Relaxed structures from a DFT study of the reaction Si-O + HF → Si-F + H-O of one molecule with one Si-O bond in porous organosilicate glass (SiCOH) with two methyl groups to three Si (modelled as Si27C18O45H54)

They can include metastable forms, forms that only their symmetry keeps from distorting, and reference structures, such as a clean host or a free molecule. Many lattices were held, and may come from another functional. Learned potentials proposed many of the starting structures, and made any amorphous part.

A cell of the film with the gas or its products, at a minimum along the reaction's path (18 C, 1 F, 55 H, 45 O and 27 Si atoms), relaxed in r2SCAN+rVV10:
146
Lattice="12.8993 0.5674 -0.1927 0.5635 13.8189 0.6323 -0.2116 0.6282 13.1266" pbc="T T T"
O 0.79 2.855 0.407
O 10.151 6.676 0.512
H 3.98 0.561 0.633
H 8.431 2.616 0.591
O 1.138 12.306 0.816
O 7.096 10.63 1.101
Si 8.226 14.123 1.119
C 7.786 1.98 1.207
O 1.935 6.047 1.219
O 9.661 13.36 1.157
H 6.812 2.47 1.295
O 0.814 0.604 1.749
O 11.095 11.242 1.707
Si 0.484 2.176 1.831
O 7.117 13.189 1.849
O 12.375 6.638 1.938
O 11.83 3.008 2.041
Si 10.749 6.594 2.023
H 4.398 11.741 2.002
H 8.235 1.922 2.204
H 0.954 8.823 2.221
Si 10.717 12.741 2.215
O 12.053 13.634 2.24
Si 6.811 11.652 2.329
Si 0.773 12.917 2.276
Si 1.02 6.404 2.516
O 10.341 5.137 2.653
H 10.448 8.918 2.766
C 5.06 11.54 2.853
O 1.431 2.842 2.969
H 8.98 7.968 3.028
C 1.23 8.149 3.039
C 10.073 7.938 3.075
Si 11.148 3.875 3.241
H 4.823 10.543 3.238
H 2.265 8.354 3.328
H 2.49 11.6 3.443
O 7.837 11.272 3.537
H 0.886 10.882 3.607
C 1.434 11.83 3.597
H 4.846 12.271 3.639
O 1.473 5.402 3.722
O 10.057 12.704 3.69
H 7.141 2.786 3.91
H 0.588 8.376 3.897
H 5.652 1.832 3.999
O 10.135 2.94 4.074
H 10.36 7.776 4.12
Si 1.081 3.9 4.16
O 12.366 4.371 4.216
H 12.578 1.175 4.557
C 6.493 2.22 4.584
Si 8.805 12.089 4.561
H 1.321 12.294 4.58
H 11.88 13.788 4.857
H 2.364 0.536 4.954
O 7.926 13.31 5.178
Si 10.381 1.932 5.346
H 6.087 2.924 5.32
Si 7.409 0.858 5.428
O 1.883 3.517 5.491
H 10.026 10.157 5.455
C 12.246 14.507 5.592
H 3.877 1.047 5.723
O 8.973 1.218 5.665
C 2.818 0.839 5.904
C 9.465 10.995 5.878
H 8.656 10.592 6.494
H 10.137 11.56 6.532
H 12.552 13.97 6.495
Si 1.982 2.321 6.602
O 10.786 2.83 6.632
H 12.317 5.478 6.772
O 0.476 1.94 7.077
H 3.322 13.814 7.231
H 7.958 3.379 7.5
O 7.313 14.4 7.525
Si 12.062 3.186 7.568
C 12.239 5.007 7.756
O 2.777 2.948 7.86
Si 6.664 1.437 8.279
H 11.372 5.437 8.269
O 5.196 2.112 8.389
H 8.967 2.284 8.44
C 7.968 2.727 8.38
H 0.232 4.692 8.53
H 11.998 12.463 8.511
O 11.803 2.44 8.995
Si 3.827 2.672 9.061
H 10.373 12.389 9.222
H 7.806 3.349 9.265
H 4.404 5.03 9.296
C 11.395 12.745 9.38
H 11.375 13.839 9.434
O 3.212 1.504 10.021
C 4.072 4.241 9.979
H 9.504 5.908 10.143
O 7.403 14.181 10.127
H 3.124 4.559 10.428
Si 12.009 2.622 10.589
O 12.308 10.399 10.742
O 12.82 4.028 10.805
H 4.822 4.146 10.767
H 8.445 7.116 10.879
Si 12.11 12.018 10.903
H 7.41 9.383 11.001
H 9.708 3.358 11.121
C 9.121 6.284 11.097
H 3.64 7.247 11.136
H 9.912 1.608 11.316
O 0.046 0.874 11.366
F 6.929 3.509 11.401
C 10.394 2.581 11.472
O 11.308 8.055 11.472
O 0.657 12.104 11.459
H 6.999 2.567 11.591
H 8.531 5.488 11.562
Si 7.007 13.717 11.605
H 5.855 9.767 11.755
O 5.416 13.601 11.816
Si 12.314 9.249 11.887
O 7.696 12.307 11.933
O 7.029 1.045 12.017
O 1.205 5.529 12.004
C 6.91 9.557 11.959
Si 4.04 14.461 12.004
Si 10.493 6.828 12.183
C 3.56 7.124 12.22
O 11.108 12.241 12.192
O 2.858 13.359 12.184
Si 0.087 4.402 12.297
O 0.909 8.136 12.305
Si 1.26 13.277 12.393
O 11.556 5.623 12.463
H 4.191 6.279 12.51
H 6.97 8.637 12.549
H 10.533 2.708 12.552
H 4.446 2.45 12.716
Si 1.823 6.855 12.732
H 3.958 8.026 12.697
C 3.608 1.753 12.835
Si 7.687 10.957 12.848
H 2.697 2.348 12.95
O 9.238 10.618 13.187
O 11.781 9.944 13.273
Si 10.734 11.184 13.372

A cell of the film with the gas or its products, at a minimum along the reaction's path (18 C, 1 F, 55 H, 45 O and 27 Si atoms), relaxed in r2SCAN+rVV10:
146
Lattice="12.8993 0.5674 -0.1927 0.5635 13.8189 0.6323 -0.2116 0.6282 13.1266" pbc="T T T"
H 6.053 8.225 0.404
Si 7.563 0.847 0.507
O 0.764 3.039 0.506
O 10.26 6.787 0.548
H 7.729 7.645 0.464
H 3.767 0.564 0.601
O 1.258 12.313 0.85
O 7.143 10.878 0.94
O 9.63 14.046 1.053
H 8.096 3.121 1.167
O 2.141 6.222 1.213
O 10.599 11.574 1.253
H 4.315 11.925 1.536
C 7.558 2.291 1.64
O 7.087 13.497 1.552
O 0.752 0.692 1.705
Si 0.475 2.264 1.884
H 6.543 2.629 1.867
O 12.555 6.704 1.86
Si 10.55 13.05 1.929
Si 10.93 6.744 2.03
Si 6.729 11.983 2.044
O 12.027 13.669 2.011
O 11.842 3.117 2.165
Si 0.748 12.987 2.237
H 1.015 8.899 2.306
C 4.938 11.854 2.434
Si 1.187 6.48 2.506
H 8.065 2.062 2.579
H 10.749 9.12 2.62
O 10.48 5.344 2.744
H 4.731 10.89 2.911
O 1.471 2.844 3.031
H 9.274 8.239 3.049
C 10.367 8.179 3.03
C 1.322 8.21 3.101
H 4.637 12.645 3.13
Si 11.23 4.055 3.352
H 2.349 8.454 3.389
O 7.619 11.652 3.372
O 9.961 12.895 3.424
H 0.798 11 3.649
H 2.394 11.751 3.561
C 1.324 11.961 3.644
O 1.636 5.434 3.674
H 0.679 8.382 3.971
H 10.714 8.089 4.064
O 10.177 3.217 4.233
Si 1.203 3.966 4.185
H 6.979 3.326 4.313
O 12.492 4.52 4.285
Si 8.649 12.481 4.313
H 5.472 2.399 4.365
H 12.501 1.255 4.625
H 1.141 12.449 4.604
O 7.898 13.86 4.748
H 11.724 14.066 4.663
H 2.353 0.6 4.878
C 11.541 0.799 4.894
C 6.387 2.633 4.917
Si 7.342 1.114 5.335
Si 10.343 2.094 5.417
H 9.637 10.548 5.45
O 2.028 3.593 5.509
H 3.901 1.003 5.641
O 8.884 1.471 5.699
C 2.834 0.853 5.83
H 6.094 3.151 5.838
C 9.191 11.497 5.763
H 9.944 12.055 6.33
H 12.299 13.91 6.337
H 8.353 11.284 6.434
Si 2.075 2.351 6.58
O 10.827 2.836 6.774
H 12.321 5.531 6.832
O 0.544 2.02 7.013
H 3.299 13.813 7.135
O 7.275 14.189 7.269
Si 12.166 3.219 7.609
C 12.316 5.042 7.812
O 2.897 2.88 7.871
Si 6.527 0.804 8.192
O 5.267 1.825 8.269
H 8.237 2.559 8.265
H 12.437 12.439 8.331
H 11.478 5.447 8.39
H 0.34 4.734 8.531
H 10.706 12.42 8.716
H 8.912 1.029 8.809
C 8.018 1.661 8.852
Si 3.97 2.457 9.013
O 12.046 2.454 9.041
C 11.687 12.764 9.059
H 11.692 13.86 9.078
H 4.794 4.742 9.348
O 6.757 13.242 9.636
O 3.312 1.297 9.947
H 7.857 1.956 9.894
C 4.42 3.944 9.998
H 9.394 6.029 10.211
H 3.547 4.328 10.537
Si 12.177 2.684 10.636
O 12.336 10.461 10.64
H 5.201 3.71 10.729
Si 12.094 12.08 10.707
H 8.437 7.323 10.939
H 3.387 7.354 10.884
H 9.88 3.475 11.015
O 0.08 3.525 11.063
C 9.062 6.455 11.163
Si 6.777 12.87 11.21
H 10.018 1.737 11.304
C 10.524 2.698 11.44
O 6.797 11.258 11.441
O 0.185 0.939 11.467
O 11.306 8.16 11.453
O 0.539 12.185 11.507
H 8.992 13.248 11.585
H 8.445 5.709 11.673
O 10.829 12.318 11.757
Si 12.258 9.397 11.866
O 8.113 13.476 11.922
C 3.459 7.367 11.976
H 6.663 8.378 12.042
O 5.493 13.505 11.95
Si 4.09 14.324 11.984
O 1.177 5.696 12.063
O 2.888 13.223 12.112
F 6.925 2.085 12.216
Si 10.505 6.939 12.185
Si 0.109 4.52 12.335
H 4.192 6.612 12.275
H 3.834 8.349 12.275
O 11.528 5.688 12.373
Si 1.304 13.279 12.412
H 10.597 2.872 12.519
O 0.823 8.304 12.455
H 2.565 2.272 12.733
H 4.333 2.392 12.688
Si 1.822 7.041 12.726
O 9.03 10.613 12.738
C 3.494 1.692 12.758
Si 7.397 10.592 12.815
C 6.804 8.866 13.01
Si 10.432 11.343 13.022
O 11.601 10.21 13.13

A cell of the film after the reaction (18 C, 1 F, 55 H, 45 O and 27 Si atoms), relaxed in r2SCAN+rVV10:
146
Lattice="12.8993 0.5674 -0.1927 0.5635 13.8189 0.6323 -0.2116 0.6282 13.1266" pbc="T T T"
O 0.743 3.013 0.51
O 10.4 6.856 0.472
H 6.132 8.514 0.51
H 3.916 0.797 0.659
Si 7.672 0.889 0.743
H 7.779 7.897 0.751
O 1.178 12.326 0.843
O 7.513 11.12 1.012
O 10.826 11.55 1.147
H 8.481 3.105 1.222
O 2.275 6.119 1.173
H 4.486 11.843 1.268
O 9.658 13.944 1.28
O 0.754 0.683 1.709
C 7.774 2.431 1.72
H 6.806 2.937 1.772
O 12.686 6.686 1.807
O 7.091 13.649 1.798
Si 0.475 2.252 1.898
Si 11.062 6.789 1.956
Si 10.636 12.888 2.021
Si 6.799 12.063 2.116
O 11.85 3.103 2.207
H 1.182 8.857 2.202
C 4.99 11.784 2.236
O 12.056 13.613 2.214
Si 0.773 12.969 2.279
Si 1.323 6.439 2.454
H 10.93 9.171 2.536
H 8.14 2.265 2.734
O 10.557 5.4 2.655
H 4.787 10.799 2.668
H 4.55 12.536 2.9
O 1.488 2.838 3.025
C 1.49 8.182 3.008
C 10.542 8.239 2.958
H 9.45 8.314 2.997
Si 11.267 4.125 3.34
H 2.523 8.417 3.28
O 10.033 12.472 3.457
H 1.071 10.944 3.605
O 7.493 11.712 3.551
O 1.751 5.419 3.656
H 2.534 11.933 3.669
C 1.442 11.971 3.666
H 0.859 8.377 3.88
H 5.128 1.503 3.988
H 6.169 2.934 3.984
H 10.906 8.147 3.987
Si 1.246 3.974 4.17
O 12.534 4.61 4.247
O 10.184 3.38 4.252
Si 8.722 12.329 4.42
C 5.802 2.111 4.6
H 1.109 12.389 4.622
H 11.284 14.221 4.732
H 2.092 0.553 4.887
O 8.303 13.835 4.863
C 10.941 0.767 5.106
H 12.019 0.943 5.185
Si 7.194 1.119 5.287
H 5.216 2.546 5.417
Si 10.029 2.321 5.484
O 2.019 3.552 5.513
H 9.29 10.227 5.535
O 8.435 2.098 5.668
H 3.602 0.752 5.792
C 2.513 0.738 5.882
C 9.106 11.257 5.856
H 10 11.613 6.377
H 11.251 13.797 6.454
Si 1.87 2.314 6.58
H 8.276 11.254 6.57
O 10.583 3.001 6.85
O 0.291 2.132 6.914
H 12.138 5.653 6.94
H 2.805 13.718 7.164
O 7.291 14.162 7.276
Si 11.979 3.313 7.623
O 2.648 2.769 7.925
C 12.187 5.121 7.896
O 5.067 1.771 8.096
Si 6.4 0.838 8.158
H 8.018 2.672 8.192
H 12.832 12.481 8.278
H 11.405 5.521 8.549
H 0.254 4.766 8.557
H 11.091 12.359 8.615
C 7.79 1.833 8.857
H 8.706 1.243 8.968
Si 3.848 2.423 8.957
O 11.938 2.482 9.023
C 12.046 12.736 8.995
H 4.688 4.726 9.105
H 11.987 13.828 9.059
O 6.652 13.317 9.67
H 7.53 2.251 9.836
C 4.37 3.962 9.821
O 3.317 1.31 10.016
H 9.382 6.08 10.176
H 3.535 4.369 10.403
H 5.203 3.774 10.507
Si 12.184 2.616 10.618
O 12.583 10.389 10.557
Si 12.394 12.017 10.642
H 3.492 7.211 10.829
H 8.512 7.428 10.916
O 0.102 3.443 11.061
C 9.104 6.534 11.132
H 9.884 3.323 11.169
Si 6.818 12.991 11.249
O 0.231 0.842 11.321
O 11.458 8.117 11.344
H 10.117 1.574 11.366
C 10.581 2.555 11.522
O 6.854 11.398 11.549
O 0.853 12.062 11.491
H 8.47 5.825 11.674
O 11.139 12.298 11.665
Si 12.422 9.34 11.785
O 8.261 13.506 11.794
C 3.573 7.198 11.92
H 8.392 14.451 11.936
O 1.234 5.605 12.035
Si 10.595 6.962 12.111
O 5.592 13.67 12.061
Si 4.162 14.439 12.092
H 4.272 6.403 12.198
H 3.999 8.154 12.237
Si 0.128 4.466 12.31
O 11.551 5.658 12.303
H 6.836 8.505 12.268
O 3.01 13.309 12.338
F 7.136 2.03 12.369
O 0.962 8.216 12.429
Si 1.4 13.251 12.435
H 10.71 2.684 12.603
O 9.188 10.697 12.617
H 4.393 2.606 12.664
Si 1.931 6.931 12.685
C 3.582 1.882 12.799
H 2.634 2.43 12.793
Si 7.582 10.763 12.874
Si 10.63 11.358 12.892
O 11.731 10.154 13.025
C 6.919 9.08 13.194

A cell of the film after the gas was taken out (18 C, 54 H, 45 O and 27 Si atoms), relaxed in r2SCAN+rVV10:
144
Lattice="12.8993 0.5674 -0.1927 0.5635 13.8189 0.6323 -0.2116 0.6282 13.1266" pbc="T T T"
H 8.217 2.689 0.119
O 0.852 2.902 0.455
H 3.909 0.419 0.616
O 10.176 6.672 0.568
C 7.643 2.07 0.817
O 1.12 12.296 0.806
H 6.639 2.494 0.917
Si 8.182 14.146 0.875
O 7.034 10.659 1.043
O 9.651 13.467 1.071
O 1.974 6.093 1.236
O 0.83 0.61 1.728
O 11.038 11.317 1.669
O 7.1 13.25 1.701
H 8.136 2.135 1.792
Si 0.529 2.184 1.858
H 4.345 11.78 1.922
O 12.419 6.645 1.965
O 11.878 3.036 2.068
Si 10.793 6.608 2.073
Si 10.678 12.835 2.143
Si 6.771 11.738 2.228
O 12.034 13.7 2.179
H 0.939 8.829 2.312
Si 0.751 12.936 2.253
Si 1.064 6.409 2.547
O 10.389 5.158 2.717
H 10.52 8.94 2.8
C 5.022 11.647 2.772
O 1.479 2.807 3.021
H 9.042 8.008 3.073
C 10.135 7.967 3.118
C 1.255 8.145 3.106
H 4.81 10.672 3.223
Si 11.2 3.887 3.281
H 2.293 8.371 3.368
O 7.797 11.383 3.446
H 2.425 11.583 3.431
H 4.806 12.421 3.515
H 0.803 10.905 3.596
C 1.374 11.839 3.585
O 10.024 12.812 3.618
O 1.532 5.382 3.725
H 7.305 2.869 3.782
H 5.716 2.115 3.99
H 0.635 8.337 3.988
O 10.185 2.947 4.103
Si 1.138 3.89 4.195
H 10.423 7.809 4.163
O 12.423 4.372 4.257
C 6.632 2.411 4.511
Si 8.752 12.215 4.466
H 12.616 1.167 4.629
H 1.274 12.307 4.567
H 11.91 13.809 4.858
O 7.879 13.461 5.04
H 2.386 0.524 5.086
H 6.364 3.18 5.244
Si 7.421 0.968 5.343
Si 10.408 1.932 5.372
H 9.935 10.286 5.407
O 1.941 3.535 5.534
C 12.267 14.501 5.624
O 8.991 1.223 5.67
H 3.915 1.08 5.792
C 9.378 11.137 5.811
C 2.864 0.867 6.011
H 8.554 10.75 6.419
H 10.047 11.701 6.47
H 12.54 13.931 6.518
Si 2.02 2.361 6.673
O 10.803 2.823 6.668
O 6.69 0.663 6.762
H 12.302 5.504 6.788
O 0.504 1.989 7.121
H 3.398 13.867 7.368
Si 12.072 3.212 7.6
C 12.221 5.037 7.774
O 2.796 3.003 7.944
H 8.014 3.325 7.881
Si 6.622 1.315 8.248
H 11.347 5.462 8.279
O 5.206 2.09 8.391
H 8.976 2.005 8.547
H 11.929 12.426 8.474
C 7.997 2.491 8.592
H 0.208 4.734 8.552
O 11.82 2.478 9.033
Si 3.851 2.615 9.111
H 10.299 12.376 9.179
C 11.325 12.722 9.338
H 11.317 13.817 9.384
H 4.544 4.929 9.516
H 7.869 2.907 9.598
O 7.234 13.894 9.933
O 3.222 1.402 10
C 4.197 4.101 10.142
H 9.509 5.831 10.235
Si 12.047 2.648 10.625
H 3.297 4.431 10.671
O 12.262 10.396 10.74
H 4.975 3.897 10.887
H 8.453 7.068 10.931
Si 12.026 12.014 10.876
O -0.029 3.478 11.042
H 3.61 7.331 11.123
H 7.406 9.141 11.133
H 9.783 3.43 11.177
C 9.133 6.247 11.175
H 9.924 1.672 11.346
O 0.08 0.889 11.381
O 0.558 12.123 11.442
C 10.439 2.624 11.519
O 11.293 8.061 11.512
Si 6.956 13.531 11.472
H 8.553 5.472 11.685
O 7.628 12.101 11.779
O 5.374 13.435 11.78
Si 12.287 9.273 11.91
H 5.845 9.526 11.865
O 1.227 5.569 12.028
Si 4.028 14.329 11.973
C 6.905 9.365 12.08
O 11.007 12.233 12.148
O 2.819 13.256 12.133
Si 10.513 6.825 12.238
C 3.551 7.204 12.208
Si 0.129 4.427 12.337
O 0.885 8.172 12.337
Si 1.226 13.254 12.377
O 7.606 14.694 12.414
O 11.59 5.633 12.504
H 4.198 6.369 12.489
H 10.579 2.731 12.601
H 4.437 2.288 12.725
Si 1.827 6.908 12.749
H 3.941 8.11 12.68
H 7 8.494 12.735
C 3.581 1.611 12.813
Si 7.641 10.864 12.834
H 2.679 2.226 12.897
O 9.196 10.587 13.221
O 11.755 9.987 13.285
Si 10.675 11.204 13.365

A cell of the film with the gas or its products, at a minimum along the reaction's path (18 C, 1 F, 55 H, 45 O and 27 Si atoms), relaxed in r2SCAN+rVV10:
146
Lattice="12.8993 0.5674 -0.1927 0.5635 13.8189 0.6323 -0.2116 0.6282 13.1266" pbc="T T T"
H 8.162 2.687 0.055
O 0.851 2.89 0.497
H 3.81 0.378 0.598
O 10.184 6.651 0.611
C 7.603 2.074 0.769
O 1.117 12.253 0.802
Si 8.146 14.144 0.849
H 6.597 2.492 0.876
O 7.003 10.668 1.02
O 9.614 13.466 1.06
O 2.001 6.072 1.246
O 0.803 0.572 1.724
H 8.108 2.158 1.737
O 10.975 11.299 1.658
O 7.056 13.257 1.674
Si 0.522 2.147 1.885
H 4.309 11.76 1.886
O 12.444 6.613 1.984
O 11.875 3.013 2.101
Si 10.819 6.594 2.109
Si 10.639 12.823 2.126
O 12.008 13.669 2.148
Si 6.733 11.744 2.204
Si 0.726 12.898 2.242
H 0.976 8.787 2.351
Si 1.094 6.368 2.563
C 4.983 11.642 2.742
O 10.408 5.151 2.766
H 10.563 8.935 2.799
O 1.476 2.734 3.063
H 9.09 8.012 3.118
C 10.183 7.969 3.145
C 1.289 8.097 3.141
H 4.778 10.67 3.201
Si 11.207 3.869 3.318
H 2.329 8.316 3.402
O 7.759 11.398 3.423
H 2.372 11.5 3.408
H 4.754 12.421 3.476
H 0.73 10.888 3.621
C 1.335 11.799 3.58
O 9.992 12.818 3.606
H 7.309 2.819 3.702
O 1.559 5.319 3.724
H 0.674 8.287 4.026
H 5.692 2.21 4.098
O 10.185 2.931 4.134
Si 1.149 3.842 4.217
H 10.49 7.834 4.187
O 12.437 4.336 4.294
Si 8.717 12.221 4.449
C 6.679 2.444 4.512
H 12.627 1.169 4.639
H 1.275 12.286 4.557
H 11.936 13.8 4.858
O 7.847 13.471 5.024
H 6.552 3.259 5.233
H 2.367 0.416 5.345
Si 7.42 0.972 5.331
Si 10.408 1.9 5.389
H 9.895 10.288 5.379
O 1.954 3.489 5.562
C 12.284 14.489 5.632
O 8.996 1.174 5.67
C 9.335 11.134 5.79
H 3.904 1.045 5.97
C 2.859 0.845 6.225
H 8.511 10.739 6.391
H 10.002 11.694 6.455
H 12.563 13.912 6.52
O 6.666 0.687 6.743
O 10.785 2.777 6.697
Si 1.999 2.377 6.754
H 12.216 5.518 6.85
O 0.489 2.047 7.224
Si 12.01 3.223 7.659
H 3.41 13.913 7.654
C 12.07 5.051 7.829
H 7.972 3.344 7.891
O 2.783 3.12 8
H 2.517 4.782 8.062
Si 6.591 1.325 8.233
H 11.128 5.43 8.241
F 2.379 5.716 8.174
O 5.164 2.091 8.37
H 12.882 5.378 8.484
H 11.896 12.35 8.466
H 8.935 2.025 8.559
C 7.954 2.507 8.598
O 11.752 2.473 9.081
Si 3.854 2.63 9.152
H 10.268 12.321 9.174
C 11.296 12.663 9.326
H 11.294 13.758 9.356
H 7.816 2.916 9.606
H 4.598 4.914 9.633
O 7.194 13.896 9.907
O 3.181 1.402 9.979
C 4.243 4.067 10.227
H 9.464 5.796 10.292
Si 12.006 2.63 10.67
H 3.355 4.397 10.776
O 12.232 10.355 10.753
Si 11.995 11.972 10.872
H 5.023 3.809 10.952
H 8.428 7.046 10.994
O -0.039 3.441 11.085
H 3.542 7.275 11.072
H 7.343 9.121 11.121
H 9.757 3.432 11.244
C 9.102 6.221 11.234
O 0.03 0.851 11.397
H 9.887 1.671 11.404
O 0.524 12.089 11.434
Si 6.921 13.522 11.446
O 11.276 8.02 11.534
C 10.408 2.619 11.58
O 7.59 12.09 11.747
H 8.52 5.454 11.754
H 5.787 9.535 11.845
O 5.337 13.433 11.751
Si 12.26 9.24 11.93
Si 3.985 14.313 11.95
O 1.207 5.545 12.054
C 6.844 9.362 12.064
O 10.974 12.206 12.14
O 2.781 13.234 12.091
C 3.521 7.194 12.163
Si 10.5 6.793 12.277
Si 0.118 4.402 12.373
O 0.858 8.15 12.376
Si 1.193 13.219 12.368
O 7.577 14.681 12.387
O 11.572 5.595 12.537
H 4.192 6.382 12.459
H 3.907 8.125 12.586
H 4.404 2.234 12.744
H 10.555 2.721 12.661
H 6.925 8.497 12.729
C 3.525 1.583 12.798
Si 1.818 6.889 12.756
Si 7.599 10.856 12.809
H 2.639 2.223 12.864
O 9.152 10.565 13.192
O 11.709 9.962 13.295
Si 10.63 11.178 13.356

A cell of the film with the gas or its products, at a minimum along the reaction's path (18 C, 1 F, 55 H, 45 O and 27 Si atoms), relaxed in r2SCAN+rVV10:
146
Lattice="12.8993 0.5674 -0.1927 0.5635 13.8189 0.6323 -0.2116 0.6282 13.1266" pbc="T T T"
H 8.21 2.59 0.305
O 10.284 7.001 0.312
C 3.624 0.779 0.377
O 0.672 2.882 0.432
H 2.971 1.648 0.501
H 4.612 1.035 0.767
C 7.524 1.988 0.908
H 6.533 2.45 0.862
Si 8.093 14.062 0.969
O 9.595 13.446 1.054
O 2.022 5.97 1.309
O 11.156 11.381 1.409
O 7.747 10.604 1.46
H 4.69 11.257 1.552
H 3.792 13.792 1.635
H 7.877 2.045 1.945
Si 0.312 2.371 1.915
O 12.433 6.846 1.851
Si 10.805 6.902 1.853
O 7.111 13.143 1.894
O 0.622 0.798 2.003
O 11.648 3.249 2.046
H 1.285 8.871 1.971
Si 10.661 12.783 2.066
Si 0.634 13.196 2.077
O 11.935 13.755 2.206
Si 6.936 11.613 2.448
O 10.265 5.486 2.464
Si 1.072 6.519 2.516
C 5.156 11.188 2.542
H 10.638 9.241 2.614
H 2.5 11.693 2.653
H 9.086 8.405 2.773
H 0.936 10.888 2.762
C 1.413 8.279 2.881
C 10.169 8.287 2.874
H 5.011 10.172 2.924
O 1.232 3.115 3.018
C 1.461 11.825 2.96
Si 10.938 4.201 3.163
H 2.434 8.42 3.248
H 4.64 11.879 3.215
H 5.94 1.391 3.334
O 10.009 12.537 3.516
H 0.726 8.666 3.64
O 1.347 5.616 3.849
O 9.796 3.39 3.944
H 10.386 8.073 3.927
O 7.614 11.495 3.918
H 1.441 12.001 4.041
Si 0.853 4.128 4.237
O 12.122 4.666 4.193
C 5.64 1.164 4.361
H 5.049 2.004 4.741
Si 8.936 12.085 4.667
H 1.132 0.705 4.783
H 11.125 14.286 4.837
H 5.554 14.101 4.961
C 10.763 0.997 5.139
H 11.815 1.297 5.144
H 9.982 9.937 5.223
Si 9.684 2.48 5.3
Si 7.09 0.834 5.441
H 2.741 0.691 5.511
O 8.116 2.099 5.477
O 8.503 13.377 5.534
O 1.54 3.654 5.606
C 1.673 0.776 5.732
C 9.692 10.834 5.774
H 10.585 11.242 6.258
H 11.994 5.973 6.506
Si 1.343 2.361 6.611
O 10.124 3.406 6.562
H 8.987 10.541 6.559
H 11.179 14.118 6.602
O 12.697 2.96 6.927
H 1.953 13.743 6.99
Si 11.415 3.79 7.476
C 11.696 5.609 7.492
O 7.137 14.349 7.587
O 2.375 2.471 7.845
H 10.784 6.141 7.783
H 2.654 3.311 8.233
H 12.48 5.872 8.21
H 8.579 2.595 8.293
H 12.586 12.358 8.3
Si 6.667 1.068 8.481
H 9.111 0.951 8.659
O 5.556 2.248 8.712
H 10.896 12.267 8.836
C 8.34 1.7 8.871
O 11.078 3.274 8.983
C 11.885 12.666 9.083
H 11.837 13.759 9.081
F 3.926 4.2 9.22
H 8.411 1.95 9.933
Si 4.901 3.117 9.905
H 6.707 4.733 10.135
H 9.659 5.949 10.081
O 6.85 13.652 10.113
O 12.418 1.503 10.395
Si 11.676 2.946 10.445
H 8.806 7.452 10.468
O 12.792 10.466 10.669
Si 12.456 12.07 10.72
C 6.175 4.068 10.823
O 12.801 4.087 10.802
O 3.97 2.212 10.859
C 9.286 6.57 10.902
H 6.905 3.389 11.272
H 3.835 6.866 11.26
O 11.593 8.178 11.31
H 8.523 5.999 11.441
O 0.893 12.292 11.41
H 9.601 3.694 11.542
H 9.797 1.927 11.616
H 5.737 4.677 11.618
H 7.089 8.93 11.616
Si 3.476 0.929 11.729
C 10.321 2.885 11.696
Si 6.628 13.399 11.687
Si 12.609 9.333 11.813
O 11.3 12.287 11.875
O 2.586 14.261 11.857
Si 10.652 7.051 12.03
Si 1.07 13.776 12.039
O 1.278 5.511 12.059
O 7.167 11.933 12.062
O 5.063 13.503 12.088
Si 0.086 4.452 12.298
C 3.712 6.929 12.345
O 11.589 5.776 12.411
O 1.135 8.137 12.406
O 7.421 14.556 12.534
H 10.692 2.962 12.725
H 4.13 7.88 12.684
C 7.012 9.177 12.678
H 4.292 6.124 12.806
Si 1.952 6.786 12.823
O 9.394 10.723 12.804
H 5.948 9.217 12.932
Si 7.791 10.796 13.039
O 11.948 10.072 13.115
Si 10.871 11.292 13.088
H 7.479 8.373 13.253
O 0.66 13.75 13.603
